Relaxed crystal structures

TlMnF4 (C2/c), relaxed in r2SCAN+U:
{"group": "I2/a", "cell": {"a": 5.415, "b": 5.402, "c": 12.409, "beta": 91.96}, "sites": [["Tl", "4e", 0.25, 0.771, 0], ["Mn", "4d", 0.25, 0.25, 0.25], ["F", "8f", 0.4744, 0.5686, 0.2918], ["F", "8f", 0.2992, 0.1463, 0.3902]]}

Mn2OF5 (P1), relaxed in r2SCAN+U:
{"group": "P1", "cell": {"a": 5.156, "b": 5.219, "c": 5.332, "alpha": 55.36, "beta": 54.94, "gamma": 57.35}, "sites": [["Mn", "1a", 0, 0, 0], ["Mn", "1a", 0.4775, 0.4696, 0.527], ["O", "1a", 0.099, 0.3679, 0.7665], ["F", "1a", 0.7519, 0.0936, 0.3791], ["F", "1a", 0.2327, 0.8699, 0.6514], ["F", "1a", 0.3595, 0.7517, 0.1191], ["F", "1a", 0.6215, 0.2158, 0.9071], ["F", "1a", 0.8565, 0.6144, 0.2651]]}

Mn3O2F6 (C2/m), relaxed in r2SCAN+U:
{"group": "C2/m", "cell": {"a": 8.998, "b": 5.839, "c": 4.699, "beta": 95.59}, "sites": [["Mn", "2a", 0, 0, 0], ["Mn", "4f", 0.25, 0.25, 0.5], ["O", "4i", 0.1504, 0, 0.3077], ["F", "4i", 0.3626, 0, 0.673], ["F", "8j", 0.1019, 0.2201, 0.8242]]}

Mn3F8 (C2/m), relaxed in r2SCAN+U:
{"group": "C2/m", "cell": {"a": 9.563, "b": 6.297, "c": 4.912, "beta": 86.68}, "sites": [["Mn", "2a", 0, 0, 0], ["Mn", "4f", 0.25, 0.25, 0.5], ["F", "4i", 0.1482, 0, 0.2938], ["F", "4i", 0.3398, 0, 0.6367], ["F", "8j", 0.1144, 0.2276, 0.779]]}

TlMn2OF5 (I222), relaxed in r2SCAN+U:
{"group": "I222", "cell": {"a": 5.888, "b": 5.895, "c": 7.491}, "sites": [["Tl", "2a", 0, 0, 0], ["Mn", "4j", 0, 0.5, 0.2629], ["O", "2b", 0.5, 0, 0], ["F", "2d", 0, 0.5, 0], ["F", "8k", 0.2259, 0.2738, 0.7491]]}

TlMn2F6 (I-4m2), relaxed in r2SCAN+U:
{"group": "I-4m2", "cell": {"a": 5.723, "c": 8.2}, "sites": [["Tl", "2a", 0, 0, 0], ["Mn", "2c", 0, 0.5, 0.25], ["Mn", "2d", 0, 0.5, 0.75], ["F", "4f", 0, 0.5, 0.0074], ["F", "8h", 0.2562, 0.7562, 0.25]]}

Tl2Mn2OF5 (I4mm), relaxed in r2SCAN+U:
{"group": "I4mm", "cell": {"a": 5.995, "c": 7.98}, "sites": [["Mn", "2a", 0, 0, 0], ["Mn", "2a", 0, 0, 0.4705], ["Tl", "4b", 0, 0.5, 0.2353], ["O", "2a", 0, 0, 0.2321], ["F", "2a", 0, 0, 0.7388], ["F", "8c", 0.2492, 0.2492, 0.9856]]}

Mn2OF5 (P1), relaxed in HSE06:
{"group": "P1", "cell": {"a": 5.165, "b": 5.212, "c": 5.335, "alpha": 56.96, "beta": 56.42, "gamma": 59.3}, "sites": [["Mn", "1a", 0, 0, 0], ["Mn", "1a", 0.4776, 0.471, 0.5258], ["O", "1a", 0.1369, 0.3283, 0.7671], ["F", "1a", 0.7511, 0.1159, 0.3554], ["F", "1a", 0.2308, 0.844, 0.6759], ["F", "1a", 0.3316, 0.7498, 0.1445], ["F", "1a", 0.6491, 0.2128, 0.8833], ["F", "1a", 0.8329, 0.6326, 0.267]]}
